Relaxed crystal structures

WMoB4 (R3m), relaxed in r2SCAN:
{"group": "R3m", "cell": {"a": 3.011, "c": 20.914}, "sites": [["Mo", "3a", 0, 0, 0.0758], ["W", "3a", 0, 0, 0.9241], ["B", "3a", 0, 0, 0.3322], ["B", "3a", 0, 0, 0.6681], ["B", "3a", 0, 0, 0.182], ["B", "3a", 0, 0, 0.8185]]}

MoOsB3 (P63mc), relaxed in r2SCAN:
{"group": "P6_3mc", "cell": {"a": 2.908, "c": 13.44}, "sites": [["Mo", "2b", "1/3", "2/3", 0.135], ["Os", "2b", "1/3", "2/3", 0.3569], ["B", "2b", "1/3", "2/3", 0.7536], ["B", "2b", "1/3", "2/3", 0.9705], ["B", "2b", "1/3", "2/3", 0.5226]]}
